Relaxed surfaces of MgCdSSe (Pna21)

Miller indices refer to the conventional cell with roughly a = 7.2 Å, b = 8.4 Å, c = 6.8 Å. A slab's termination, or an adsorbate's site, needn't be the most stable one. Unless it was free, the lattice is the bulk crystal's, which may come from another functional.

A (010) slab (8 Cd, 8 Mg, 8 S and 8 Se atoms), relaxed in r2SCAN:
32
Lattice="6.7776 0 0 0 7.266 0 0 0 29.0749" pbc="T T F"
Se 6.006 6.751 7.004
S 2.485 4.091 7.195
Mg 0.229 4.564 7.718
Cd 3.587 6.228 7.662
Mg 3.367 3.054 9.183
Cd 6.635 0.67 9.258
S 5.836 3.122 9.272
Se 2.535 0.638 9.393
Se 2.537 4.281 11.328
Cd 6.645 4.299 11.412
S 5.834 6.73 11.411
Mg 3.379 6.711 11.507
Mg 6.761 0.534 13.403
S 2.433 0.537 13.471
Cd 3.25 2.958 13.507
Se 5.914 2.955 13.561
Se 5.914 6.588 15.514
S 2.433 4.17 15.604
Cd 3.25 6.591 15.568
Mg 6.761 4.167 15.672
Mg 3.379 3.078 17.568
Se 2.537 0.648 17.747
Cd 6.645 0.666 17.663
S 5.834 3.097 17.664
Se 2.535 4.271 19.682
Cd 6.635 4.303 19.817
S 5.836 6.755 19.803
Mg 3.367 6.687 19.891
Mg 0.229 0.931 21.357
Cd 3.587 2.595 21.413
S 2.485 0.458 21.88
Se 6.006 3.118 22.071

A (010) slab (8 Cd, 8 Mg, 8 S and 8 Se atoms), relaxed in r2SCAN:
32
Lattice="6.7776 0 0 0 7.266 0 0 0 29.1154" pbc="T T F"
Se 2.618 0.513 7.113
S 5.89 3.171 7.111
Mg 3.628 2.73 7.636
Cd 0.205 1.061 7.749
Cd 6.627 4.335 9.212
Se 2.532 4.283 9.312
Mg 3.37 6.725 9.311
S 5.84 6.762 9.394
S 2.436 0.534 11.335
Mg 6.753 0.541 11.414
Se 5.928 2.981 11.438
Cd 3.264 2.954 11.504
Cd 3.25 6.597 13.432
Se 5.91 6.596 13.506
S 2.427 4.18 13.57
Mg 6.751 4.168 13.561
S 5.816 3.086 15.545
Se 2.521 0.67 15.609
Mg 3.362 3.098 15.555
Cd 6.639 0.669 15.683
Cd 6.653 4.312 17.612
Se 2.539 4.285 17.678
Mg 3.364 6.725 17.701
S 5.824 6.732 17.78
S 2.452 0.504 19.721
Mg 6.758 0.541 19.804
Se 5.921 2.983 19.803
Cd 3.238 2.931 19.903
Cd 3.594 6.205 21.367
Mg 0.24 4.536 21.479
S 2.501 4.095 22.004
Se 6.007 6.753 22.002

A (100) slab (8 Cd, 8 Mg, 8 S and 8 Se atoms), relaxed in r2SCAN:
32
Lattice="6.7776 0 0 0 8.3486 0 0 0 26.6195" pbc="T T F"
Se 6.077 5.268 6.949
S 5.921 0.996 7.204
Mg 3.686 0.983 7.85
Cd 3.706 5.296 7.793
Mg 6.745 7.355 8.275
Cd 6.585 3.116 8.366
S 2.451 7.36 8.473
Se 2.518 3.105 8.571
Se 5.901 7.241 10.757
S 5.806 3.17 10.873
Cd 3.245 7.256 10.941
Mg 3.36 3.183 11.014
Mg 6.724 5.138 11.982
Cd 6.596 1.077 12.088
S 2.402 5.155 12.093
Se 2.487 1.088 12.211
Se 5.876 5.262 14.408
S 5.791 0.981 14.527
Cd 3.208 5.251 14.532
Mg 3.335 0.963 14.638
Mg 6.749 7.358 15.606
Cd 6.634 3.082 15.678
S 2.417 7.344 15.746
Se 2.512 3.066 15.863
Se 5.907 7.28 18.049
S 5.84 3.185 18.147
Mg 3.357 3.18 18.344
Cd 3.196 7.291 18.254
Cd 0.317 1.121 18.826
Mg 0.298 5.157 18.77
S 2.533 5.171 19.415
Se 2.688 1.094 19.671

A (110) slab (8 Cd, 8 Mg, 8 S and 8 Se atoms), relaxed in r2SCAN with the first 12 atoms held:
32
Lattice="6.7776 0 0 0 11.0677 0 0 0 24.336" pbc="T T F"
Mg 3.416 2.91 10.375
S 5.867 2.895 10.384
S 2.479 9.146 11.208
Mg 0.027 9.157 11.194
Cd 3.304 6.771 11.662
Se 5.964 6.773 11.665
Se 2.575 2.115 12.671
Cd 6.692 2.117 12.674
Cd 3.304 10.666 13.088
Se 5.964 10.669 13.091
Se 2.575 6.01 14.097
Cd 6.692 6.012 14.1
Se 2.683 8.565 7.054
Se 6.05 5.748 7.483
Cd 0.267 8.097 7.733
Cd 3.638 6.41 8.043
Se 2.704 1.372 8.466
Mg 3.374 10.05 9.037
Cd 0.286 1.084 9.114
S 5.878 9.935 9.068
Mg 0.015 5.108 9.842
S 2.483 5.138 9.906
Mg 3.416 3.633 14.607
S 5.884 3.61 14.574
Mg 3.704 7.82 15.421
S 2.498 9.896 15.401
Mg 0.001 9.788 15.456
S 5.967 7.571 15.929
Mg 0.281 2.398 16.312
Cd 3.678 0.737 16.622
S 2.551 2.909 16.732
Se 6.089 0.338 17.322

A (210) slab (16 Cd, 16 Mg, 16 S and 16 Se atoms), relaxed in r2SCAN with the first 24 atoms held:
64
Lattice="6.7776 0 0 0 18.2096 0 0 0 27.0446" pbc="T T F"
Mg 3.416 14.137 11.404
S 5.867 14.152 11.394
Se 2.575 16.552 11.672
Cd 6.692 16.553 11.675
Cd 3.304 3.086 12.112
Se 5.964 3.087 12.115
Se 2.575 5.611 12.471
Cd 6.692 5.612 12.474
Cd 3.304 10.355 12.911
Se 5.964 10.356 12.914
Mg 0.027 12.771 13.182
S 2.479 12.756 13.192
Mg 3.416 17.615 13.853
S 5.867 17.598 13.857
Mg 0.027 1.637 14.065
S 2.479 1.655 14.061
Mg 3.416 6.481 14.735
S 5.867 6.496 14.725
Se 2.575 8.896 15.003
Cd 6.692 8.898 15.007
Cd 3.304 13.64 15.443
Se 5.964 13.642 15.446
Se 2.575 16.165 15.802
Cd 6.692 16.167 15.806
S 5.945 14.608 7.137
S 2.543 17.049 7.338
Mg 3.686 15.003 7.649
Mg 0.286 16.559 7.825
S 5.919 3.569 8.001
Se 2.653 6.171 8.183
Mg 3.638 3.903 8.519
Se 6.075 10.62 8.572
Cd 0.224 5.635 8.774
Cd 6.593 13.136 9.086
Se 2.542 13.271 9.134
Cd 3.667 10.923 9.279
Cd 3.269 18.026 9.534
Se 5.955 18.012 9.587
Mg 0.007 2.23 9.804
S 2.479 2.238 9.842
Mg 3.403 7.041 10.456
S 5.872 7.062 10.537
Mg 0.004 9.351 10.662
S 2.469 9.299 10.751
Se 5.942 2.704 16.224
Cd 3.258 2.633 16.327
S 2.485 5.1 16.517
Mg 0.016 5.123 16.574
Mg 3.393 9.944 17.249
S 5.863 9.932 17.181
S 2.477 12.216 17.387
Mg 0.006 12.195 17.465
Cd 0.268 1.013 17.855
S 5.85 17.024 18.081
Mg 3.352 17.154 18.117
Cd 3.601 6.431 18.358
Se 2.676 1.372 18.54
Cd 0.226 8.181 18.608
Se 6.033 5.829 18.909
Cd 3.619 13.672 19.126
Se 2.651 8.621 19.307
Mg 0.266 15.351 19.385
Se 6.036 13.099 19.725
S 2.535 15.731 19.893

A (320) slab (20 Cd, 20 Mg, 20 S and 20 Se atoms), relaxed in r2SCAN:
80
Lattice="6.7776 0 0 0 28.9563 0 0 0 22.9312" pbc="T T F"
Se 5.983 25.749 7
S 2.475 6.673 7.146
Se 5.984 18.502 7.082
S 2.471 28.461 7.112
S 5.862 4.209 7.207
Se 2.597 14.039 7.155
Se 2.59 21.338 7.16
S 5.856 11.412 7.311
Cd 3.581 26.338 7.648
Mg 0.215 27.958 7.59
Mg 3.592 4.657 7.671
Mg 0.212 6.234 7.654
Cd 3.569 19.043 7.745
Mg 3.578 11.829 7.777
Cd 0.179 13.549 7.812
Cd 0.168 20.777 7.786
Cd 3.197 7.872 9.237
Cd 3.191 0.544 9.291
Se 5.88 0.498 9.308
Cd 6.578 3.074 9.334
Se 5.887 7.849 9.268
S 2.415 10.318 9.272
Mg 6.719 10.29 9.258
Mg 3.342 15.196 9.3
Mg 6.734 17.431 9.278
Se 2.49 3.11 9.357
S 5.812 15.161 9.401
S 2.425 17.477 9.37
Mg 3.338 22.326 9.394
Cd 6.598 24.737 9.35
S 5.807 22.296 9.464
Se 2.504 24.767 9.46
Cd 3.236 11.414 11.432
Se 5.911 18.715 11.39
Cd 3.235 18.754 11.431
S 2.417 21.189 11.394
Mg 6.729 21.171 11.424
Mg 6.732 28.276 11.429
Mg 3.34 4.211 11.507
S 5.805 4.192 11.537
Cd 6.624 6.628 11.5
Se 2.522 6.667 11.541
Se 5.912 11.394 11.47
Se 2.523 13.988 11.461
Cd 6.624 13.968 11.499
S 5.806 25.999 11.469
Mg 3.343 26.062 11.502
S 2.418 28.339 11.463
Se 5.893 0.615 13.471
S 2.419 3.086 13.467
Mg 6.726 3.056 13.537
S 2.424 10.221 13.53
Cd 3.209 0.645 13.581
S 5.814 7.905 13.562
Mg 6.73 10.185 13.631
Cd 3.189 22.308 13.597
Se 5.879 22.272 13.574
Cd 6.58 24.838 13.641
Se 2.491 24.884 13.623
Mg 3.345 7.951 13.653
Mg 3.33 15.092 13.673
S 5.803 15.064 13.659
Se 2.498 17.533 13.663
Cd 6.585 17.51 13.694
Cd 3.557 4.605 15.146
Cd 3.568 11.833 15.119
Cd 0.181 6.339 15.186
Mg 0.189 13.553 15.154
Mg 3.601 19.147 15.278
Mg 0.203 20.725 15.26
Mg 3.603 26.38 15.341
Cd 0.192 28 15.283
S 2.467 13.97 15.62
S 2.473 21.172 15.724
Se 5.979 4.044 15.771
Se 2.595 6.879 15.849
Se 5.986 11.343 15.776
S 5.863 18.708 15.786
S 5.859 25.877 15.819
Se 2.594 28.589 15.931

A (120) slab (12 Cd, 12 Mg, 12 S and 12 Se atoms), relaxed in r2SCAN:
48
Lattice="6.7776 0 0 0 16.7594 0 0 0 22.9968" pbc="T T F"
Se 2.646 4.28 7.036
S 2.517 -0.002 7.074
Se 2.652 8.398 7.092
S 2.508 12.491 7.143
Mg 0.286 16.74 7.746
Mg 0.285 12.481 7.836
Cd 0.271 4.296 7.884
Cd 0.284 8.43 7.938
Cd 3.176 14.64 8.24
Cd 3.176 2.067 8.338
Mg 3.34 10.54 8.286
Mg 3.33 6.324 8.412
S 5.82 10.54 8.539
Se 5.884 14.625 8.457
Se 5.88 2.056 8.557
S 5.815 6.355 8.643
S 2.377 6.27 10.729
S 2.391 2.054 10.838
Se 2.474 10.558 10.776
Mg 6.698 6.287 10.944
Se 2.49 14.722 10.876
Mg 6.717 2.027 11.016
Cd 6.588 10.575 11.021
Cd 6.61 14.715 11.053
Cd 3.221 4.186 11.943
Mg 3.328 0.114 11.981
Cd 3.199 8.326 11.975
Se 5.879 4.179 12.12
Mg 3.309 12.614 12.053
S 5.78 0.087 12.158
Se 5.863 8.343 12.221
S 5.766 12.631 12.268
Se 2.492 0.086 14.439
S 2.426 12.546 14.354
Se 2.495 4.276 14.54
S 2.432 8.361 14.458
Mg 6.719 12.577 14.585
Cd 6.564 0.074 14.659
Mg 6.728 8.361 14.711
Cd 6.565 4.261 14.757
Cd 3.672 10.471 15.059
Cd 3.66 14.605 15.113
Mg 3.674 6.42 15.161
Mg 3.675 2.161 15.25
S 5.905 2.143 15.923
S 5.897 6.41 15.853
Se 6.041 10.503 15.905
Se 6.034 14.621 15.961

A (110) slab (16 Cd, 16 Mg, 16 S and 16 Se atoms), relaxed in r2SCAN:
64
Lattice="6.7776 0 0 0 22.1354 0 0 0 25.762" pbc="T T F"
Se 2.603 19.593 7.017
Se 5.979 16.804 7.48
Cd 0.199 19.153 7.769
Cd 3.567 17.464 8.05
Se 2.634 1.335 8.371
Se 2.587 12.401 8.398
Mg 3.318 21.099 8.967
Cd 0.254 1.029 9.127
S 5.854 9.862 9.067
S 5.81 20.972 9.128
Cd 0.176 12.056 9.17
Mg 3.57 10.352 9.435
S 2.477 5.151 9.729
Mg 6.735 16.118 9.817
S 2.42 16.214 9.931
Mg 3.312 2.934 10.232
Mg 3.345 13.962 10.259
S 5.806 2.857 10.37
Mg 0.241 4.938 10.379
S 5.808 13.935 10.432
S 2.389 20.236 11.131
S 2.42 9.139 11.191
Mg 6.721 9.125 11.189
Mg 6.708 20.198 11.288
Cd 3.228 6.687 11.529
Se 5.873 17.796 11.617
Se 5.899 6.744 11.721
Cd 3.201 17.876 11.721
Se 2.506 2.159 12.606
Se 2.486 13.185 12.6
Cd 6.611 2.103 12.699
Cd 6.585 13.161 12.757
Cd 3.196 21.758 13.005
Cd 3.222 10.681 13.063
Se 5.895 10.624 13.156
Se 5.874 21.734 13.162
Se 2.51 6.04 14.041
Cd 6.59 17.043 14.041
Se 2.484 17.123 14.145
Cd 6.617 6.096 14.233
Mg 3.319 14.721 14.474
S 5.809 3.645 14.571
Mg 3.332 3.658 14.573
S 5.778 14.683 14.631
S 2.42 20.984 15.33
Mg 3.63 7.845 15.383
S 2.418 9.927 15.392
Mg 6.701 9.849 15.53
Mg 6.733 20.957 15.503
S 5.809 18.705 15.831
Mg 3.346 18.8 15.945
S 5.866 7.632 16.033
Mg 0.182 2.432 16.327
Cd 3.564 0.728 16.592
Cd 3.643 11.754 16.635
S 2.422 13.946 16.634
S 2.465 2.921 16.695
Mg 6.707 13.82 16.795
Se 5.976 0.382 17.364
Se 6.023 11.448 17.391
Cd 0.178 17.455 17.711
Cd 3.588 15.766 17.993
Se 2.59 18.115 18.282
Se 5.991 15.325 18.745

A (210) slab (32 Cd, 32 Mg, 32 S and 32 Se atoms), relaxed in r2SCAN:
128
Lattice="6.7776 0 0 0 36.4192 0 0 0 27.9175" pbc="T T F"
S 5.896 32.814 7.111
S 2.498 35.253 7.334
Mg 3.644 33.211 7.657
Mg 0.24 34.758 7.818
S 5.874 3.569 7.986
S 5.88 21.737 8.01
Se 2.611 6.179 8.153
Se 2.604 24.365 8.201
Se 6.005 28.801 8.529
Mg 3.605 3.923 8.551
Se 5.994 10.652 8.595
Mg 3.619 22.114 8.563
Cd 0.195 5.621 8.774
Cd 0.186 23.786 8.802
Se 2.599 13.435 8.999
Cd 6.558 31.312 9.026
Se 2.496 31.487 9.151
Cd 3.576 11.087 9.333
Se 6.005 17.872 9.337
Cd 3.627 29.142 9.325
Cd 3.228 36.264 9.511
Cd 0.177 12.819 9.591
Se 5.911 36.21 9.58
Mg 6.747 2.22 9.772
Mg 6.709 20.292 9.76
S 2.438 2.252 9.87
S 2.42 20.462 9.885
Cd 3.622 18.267 10.1
Mg 3.366 7.098 10.402
S 5.832 7.038 10.543
S 5.827 25.246 10.541
Mg 3.36 25.276 10.451
Mg 6.753 9.307 10.628
Mg 6.745 27.532 10.605
S 2.44 9.343 10.769
S 2.423 27.524 10.803
Mg 3.368 14.158 11.319
S 5.804 32.327 11.334
S 5.833 14.148 11.434
Mg 3.348 32.383 11.427
Cd 6.618 16.608 11.534
Se 2.514 16.568 11.724
Cd 6.624 34.728 11.672
Se 2.515 34.801 11.66
Se 5.909 3.096 12.068
Se 5.901 21.259 12.072
Cd 3.242 3.078 12.175
Cd 3.233 21.342 12.189
Se 2.524 5.632 12.389
Cd 6.635 5.62 12.527
Cd 6.609 23.796 12.499
Se 2.505 23.862 12.47
Se 5.882 28.568 12.826
Se 5.911 10.376 12.852
Cd 3.24 10.341 12.994
Cd 3.224 28.549 13.018
S 2.425 12.771 13.146
S 2.402 30.97 13.186
Mg 6.721 30.979 13.153
Mg 6.742 12.789 13.259
S 5.81 17.584 13.798
S 5.798 35.809 13.835
Mg 3.359 17.603 13.918
Mg 3.338 35.835 13.863
Mg 6.748 1.649 14
S 2.421 1.668 14.119
Mg 6.727 19.836 14.055
S 2.41 19.863 14.083
Mg 3.354 6.463 14.659
S 5.79 24.701 14.732
S 5.814 6.481 14.772
Mg 3.332 24.692 14.764
Cd 6.629 8.912 14.923
Cd 6.613 27.123 14.9
Se 2.522 8.877 15.066
Se 2.494 27.103 15.091
Cd 3.246 13.633 15.391
Se 5.894 31.809 15.448
Cd 3.221 31.876 15.418
Se 5.912 13.621 15.528
Cd 6.631 16.174 15.742
Cd 6.622 34.329 15.728
Se 2.52 16.156 15.85
Se 2.512 34.412 15.845
Se 5.903 2.685 16.194
Cd 3.236 20.944 16.246
Se 5.904 20.87 16.258
Cd 3.229 2.645 16.383
S 2.445 5.104 16.484
Mg 6.737 23.289 16.49
Mg 6.757 5.094 16.599
S 2.416 23.344 16.584
S 5.828 9.909 17.148
S 5.812 28.148 17.115
Mg 3.364 9.945 17.289
Mg 3.356 28.14 17.313
S 2.443 12.215 17.374
S 2.438 30.426 17.377
Mg 6.754 12.154 17.515
Mg 6.749 30.395 17.467
Cd 0.233 0.985 17.818
S 5.827 17 18.048
S 5.809 35.21 18.033
Mg 3.359 17.033 18.146
Mg 3.321 35.38 18.158
Cd 3.565 6.433 18.327
Se 2.522 19.462 18.337
Cd 6.617 19.407 18.407
Se 2.616 1.38 18.58
Cd 0.187 8.166 18.584
Cd 0.238 26.53 18.593
Se 5.884 24.185 18.767
Se 5.987 5.817 18.918
Cd 3.169 24.36 18.892
Cd 3.584 13.631 19.143
Cd 3.575 31.885 19.115
Se 2.605 8.601 19.322
Mg 0.216 15.33 19.366
Se 2.617 26.87 19.388
Mg 0.23 33.558 19.355
Se 5.993 31.307 19.716
Se 5.999 13.073 19.764
S 2.485 15.683 19.932
S 2.491 33.934 19.907
Mg 3.629 20.914 20.099
Mg 0.256 22.461 20.261
S 5.886 20.418 20.583
S 2.507 22.857 20.806
